Relaxed surfaces of WNb7Ti2Se12Te4 (P-6m2)

Miller indices refer to the conventional cell with roughly a = 7.0 Å, c = 13.2 Å. A slab's termination, or an adsorbate's site, needn't be the most stable one. Unless it was free, the lattice is the bulk crystal's, which may come from another functional.

A (0001) slab (14 Nb, 24 Se, 8 Te, 4 Ti and 2 W atoms), relaxed in r2SCAN with the first 18 atoms held:
52
Lattice="7.0525 0 0 0 12.2053 0 0 0 26.5456" pbc="T T F"
Se 1.733 1 10.902
Se 5.319 1 10.902
Se 3.526 4.099 10.901
Se 1.793 7.102 10.902
Se 5.259 7.102 10.902
Se 0 10.202 10.901
Te 0 4.07 11.165
Te 3.526 10.173 11.165
Ti 3.526 6.1 12.591
Ti 0 12.203 12.591
Te 3.526 2.033 13.998
Te 0 8.135 13.998
Se 0 2.034 14.212
Se 1.774 5.088 14.221
Se 5.278 5.088 14.221
Se 3.526 8.137 14.212
Se 1.752 11.191 14.221
Se 5.3 11.191 14.221
Te 0 4.069 7.364
Te 3.526 10.171 7.364
Se 1.726 0.996 7.667
Se 5.327 0.996 7.667
Se 3.526 4.111 7.665
Se 1.8 7.098 7.667
Se 5.252 7.098 7.667
Se 0 10.213 7.665
Nb 1.743 3.065 9.278
Nb 5.31 3.065 9.278
Nb 0 6.078 9.277
W 3.526 6.101 9.285
Nb 1.784 9.168 9.278
Nb 5.269 9.168 9.278
W 0 12.204 9.285
Nb 3.526 12.181 9.277
Nb 0 0.006 15.863
Nb 3.526 0.017 15.881
Nb 1.778 3.041 15.881
Nb 5.274 3.041 15.881
Nb 0 6.12 15.881
Nb 3.526 6.109 15.863
Nb 1.748 9.144 15.881
Nb 5.305 9.144 15.881
Se 0 2.055 17.523
Se 1.75 5.079 17.521
Se 5.303 5.079 17.521
Se 3.526 8.157 17.523
Se 1.777 11.181 17.521
Se 5.276 11.181 17.521
Te 3.526 2.033 17.8
Te 0 8.136 17.8
Ti 0 0.001 18.97
Ti 3.526 6.104 18.97

A (0001) slab (14 Nb, 24 Se, 8 Te, 4 Ti and 2 W atoms, net moment 0.6 μB), relaxed in r2SCAN with the first 18 atoms held:
52
Lattice="7.0525 0 0 0 12.2053 0 0 0 27.9716" pbc="T T F"
Se 1.733 1 12.328
Se 5.319 1 12.328
Se 3.526 4.099 12.327
Se 1.793 7.102 12.328
Se 5.259 7.102 12.328
Se 0 10.202 12.327
Te 0 4.07 12.591
Te 3.526 10.173 12.591
Ti 3.526 6.1 14.017
Ti 0 12.203 14.017
Te 3.526 2.033 15.424
Te 0 8.135 15.424
Se 0 2.034 15.638
Se 1.774 5.088 15.647
Se 5.278 5.088 15.647
Se 3.526 8.137 15.638
Se 1.752 11.191 15.647
Se 5.3 11.191 15.647
Ti 3.526 6.083 7.624
Te 0 4.059 8.779
Te 3.526 10.191 8.804
Se 1.718 0.987 9.078
Se 5.335 0.987 9.078
Se 3.526 4.054 9.1
Se 1.774 7.126 9.096
Se 5.279 7.126 9.096
Se 0 10.237 9.078
W 0 0.007 10.713
Nb 3.526 0.009 10.707
Nb 1.727 3.037 10.7
Nb 5.326 3.037 10.7
Nb 0 6.072 10.709
W 3.526 6.097 10.714
Nb 1.758 9.182 10.707
Nb 5.294 9.182 10.707
Nb 0 0.027 17.309
Nb 3.526 0.024 17.297
Nb 1.772 3.062 17.297
Nb 5.28 3.062 17.297
Nb 0 6.079 17.294
Nb 3.526 6.108 17.318
Nb 1.786 9.129 17.289
Nb 5.266 9.129 17.289
Se 1.775 5.094 18.947
Se 5.278 5.094 18.947
Se 0 2.12 18.977
Se 3.526 8.115 18.959
Se 1.791 11.147 18.959
Se 5.261 11.147 18.959
Te 3.526 2.05 19.205
Te 0 8.113 19.177
Ti 0 0.009 20.275
